Relaxed structures: SrAg2S2

In SrAg2S2, one Sr atom in 6 was replaced by Na, K or La. All runs used one cell of 30 atoms, in which the atoms and the lattice relaxed.

SrAg2S2 (Fddd), relaxed in r2SCAN:
{"group": "Fddd", "origin": 2, "cell": {"a": 8.625, "b": 8.626, "c": 12.836}, "sites": [["Ag", "16d", 0, 0, 0.5], ["S", "16g", 0.125, 0.125, 0.3568], ["Sr", "8a", 0.125, 0.125, 0.125]]}

SrAg2S2 (Fddd), relaxed in PBEsol:
{"group": "Fddd", "origin": 2, "cell": {"a": 8.496, "b": 8.498, "c": 12.681}, "sites": [["Ag", "16d", 0, 0, 0.5], ["S", "16g", 0.125, 0.125, 0.3567], ["Sr", "8a", 0.125, 0.125, 0.125]]}

SrAg2S2 (Fddd), relaxed in r2SCAN+rVV10:
{"group": "Fddd", "origin": 2, "cell": {"a": 8.527, "b": 8.528, "c": 12.812}, "sites": [["Ag", "16d", 0, 0, 0.5], ["S", "16g", 0.125, 0.125, 0.3556], ["Sr", "8a", 0.125, 0.125, 0.125]]}

Na substituting for Sr in SrAg2S2 (Fddd), 1 in 6, relaxed in r2SCAN:
{"group": "F222", "cell": {"a": 8.457, "b": 12.869, "c": 25.903}, "sites": [["Ag", "16k", 0.1181, 0.1234, 0.878], ["Ag", "16k", 0.1255, 0.1245, 0.2074], ["Ag", "16k", 0.127, 0.1171, 0.539], ["Na", "4a", 0, 0, 0], ["S", "8f", 0, 0.2359, 0], ["S", "8i", 0.25, 0.0184, 0.75], ["S", "16k", 0.0013, 0.2322, 0.6661], ["S", "16k", 0.2457, 0.0215, 0.0833], ["Sr", "4d", 0.25, 0.25, 0.75], ["Sr", "8g", 0, 0, 0.3342], ["Sr", "8h", 0.25, 0.25, 0.0817]]}

Na substituting for Sr in SrAg2S2 (Fddd), 1 in 6, relaxed in PBEsol:
{"group": "F222", "cell": {"a": 8.301, "b": 12.747, "c": 25.618}, "sites": [["Ag", "16k", 0.1176, 0.124, 0.8776], ["Ag", "16k", 0.1246, 0.1095, 0.5391], ["Ag", "16k", 0.1266, 0.1263, 0.2076], ["Na", "4a", 0, 0, 0], ["S", "8f", 0, 0.2424, 0], ["S", "8i", 0.25, 0.0175, 0.75], ["S", "16k", 0.0018, 0.2312, 0.666], ["S", "16k", 0.2397, 0.0236, 0.0846], ["Sr", "4d", 0.25, 0.25, 0.75], ["Sr", "8g", 0, 0, 0.334], ["Sr", "8h", 0.25, 0.25, 0.0812]]}

Na substituting for Sr in SrAg2S2 (Fddd), 1 in 6, relaxed in r2SCAN+rVV10:
{"group": "F222", "cell": {"a": 8.321, "b": 12.823, "c": 25.704}, "sites": [["Ag", "16k", 0.1168, 0.1228, 0.8783], ["Ag", "16k", 0.1251, 0.1243, 0.2077], ["Ag", "16k", 0.1302, 0.1221, 0.5387], ["Na", "4a", 0, 0, 0], ["S", "8f", 0, 0.2302, 0], ["S", "8i", 0.25, 0.0201, 0.75], ["S", "16k", 0.0012, 0.231, 0.666], ["S", "16k", 0.247, 0.0217, 0.082], ["Sr", "4d", 0.25, 0.25, 0.75], ["Sr", "8g", 0, 0, 0.3349], ["Sr", "8h", 0.25, 0.25, 0.0822]]}

K substituting for Sr in SrAg2S2 (Fddd), 1 in 6, relaxed in r2SCAN:
{"group": "F222", "cell": {"a": 8.531, "b": 12.889, "c": 26.351}, "sites": [["Ag", "16k", 0.1145, 0.1012, 0.5419], ["Ag", "16k", 0.1228, 0.1234, 0.8745], ["Ag", "16k", 0.1284, 0.1258, 0.2073], ["K", "4a", 0, 0, 0], ["S", "8f", 0, 0.2475, 0.5], ["S", "8i", 0.25, 0.0172, 0.75], ["S", "16k", 0.0014, 0.2325, 0.6666], ["S", "16k", 0.2479, 0.024, 0.0903], ["Sr", "4d", 0.25, 0.25, 0.75], ["Sr", "8g", 0, 0, 0.3304], ["Sr", "8h", 0.25, 0.25, 0.081]]}

K substituting for Sr in SrAg2S2 (Fddd), 1 in 6, relaxed in PBEsol:
{"group": "F222", "cell": {"a": 8.391, "b": 12.755, "c": 26.0}, "sites": [["Ag", "16k", 0.1124, 0.0963, 0.5423], ["Ag", "16k", 0.1225, 0.1234, 0.8737], ["Ag", "16k", 0.1298, 0.1268, 0.2072], ["K", "4a", 0, 0, 0], ["S", "8f", 0, 0.2433, 0.5], ["S", "8i", 0.25, 0.0168, 0.75], ["S", "16k", 0.0013, 0.2318, 0.6665], ["S", "16k", 0.2438, 0.0253, 0.0914], ["Sr", "4d", 0.25, 0.25, 0.75], ["Sr", "8g", 0, 0, 0.3302], ["Sr", "8h", 0.25, 0.25, 0.0809]]}

K substituting for Sr in SrAg2S2 (Fddd), 1 in 6, relaxed in r2SCAN+rVV10:
{"group": "F222", "cell": {"a": 8.413, "b": 12.86, "c": 26.044}, "sites": [["Ag", "16k", 0.1161, 0.1039, 0.5416], ["Ag", "16k", 0.1228, 0.1245, 0.8754], ["Ag", "16k", 0.1279, 0.125, 0.2071], ["K", "4a", 0, 0, 0], ["S", "8f", 0, 0.2486, 0], ["S", "8i", 0.25, 0.0189, 0.75], ["S", "16k", 0.0009, 0.2312, 0.6666], ["S", "16k", 0.2471, 0.0247, 0.0895], ["Sr", "4d", 0.25, 0.25, 0.75], ["Sr", "8g", 0, 0, 0.3309], ["Sr", "8h", 0.25, 0.25, 0.0813]]}

La substituting for Sr in SrAg2S2 (Fddd), 1 in 6, relaxed in r2SCAN:
{"group": "F222", "cell": {"a": 8.722, "b": 12.749, "c": 25.025}, "sites": [["Ag", "16k", 0.1056, 0.087, 0.8572], ["Ag", "16k", 0.1373, 0.1531, 0.2126], ["Ag", "16k", 0.1521, 0.1572, 0.5573], ["La", "4a", 0, 0, 0], ["S", "8f", 0, 0.2264, 0], ["S", "8i", 0.25, 0.0125, 0.75], ["S", "16k", 0.0212, 0.2301, 0.6595], ["S", "16k", 0.2491, 0.0185, 0.4209], ["Sr", "4d", 0.25, 0.25, 0.75], ["Sr", "8g", 0, 0, 0.3345], ["Sr", "8h", 0.25, 0.25, 0.0819]]}

La substituting for Sr in SrAg2S2 (Fddd), 1 in 6, relaxed in PBEsol:
{"group": "F222", "cell": {"a": 8.667, "b": 12.547, "c": 24.379}, "sites": [["Ag", "16k", 0.1135, 0.0806, 0.8507], ["Ag", "16k", 0.1356, 0.1553, 0.2128], ["Ag", "16k", 0.1514, 0.1575, 0.5582], ["La", "4a", 0, 0, 0], ["S", "8f", 0, 0.2269, 0], ["S", "8i", 0.25, 0.0124, 0.75], ["S", "16k", 0.0263, 0.2313, 0.6581], ["S", "16k", 0.2485, 0.0178, 0.4209], ["Sr", "4d", 0.25, 0.25, 0.75], ["Sr", "8g", 0, 0, 0.3351], ["Sr", "8h", 0.25, 0.25, 0.0818]]}

La substituting for Sr in SrAg2S2 (Fddd), 1 in 6, relaxed in r2SCAN+rVV10:
{"group": "F222", "cell": {"a": 8.658, "b": 12.709, "c": 24.722}, "sites": [["Ag", "16k", 0.1085, 0.0844, 0.8545], ["Ag", "16k", 0.1368, 0.1545, 0.2127], ["Ag", "16k", 0.1525, 0.1564, 0.5571], ["La", "4a", 0, 0, 0], ["S", "8f", 0, 0.2258, 0], ["S", "8i", 0.25, 0.0133, 0.75], ["S", "16k", 0.0242, 0.2297, 0.6587], ["S", "16k", 0.2478, 0.0195, 0.4209], ["Sr", "4d", 0.25, 0.25, 0.75], ["Sr", "8g", 0, 0, 0.3347], ["Sr", "8h", 0.25, 0.25, 0.0822]]}
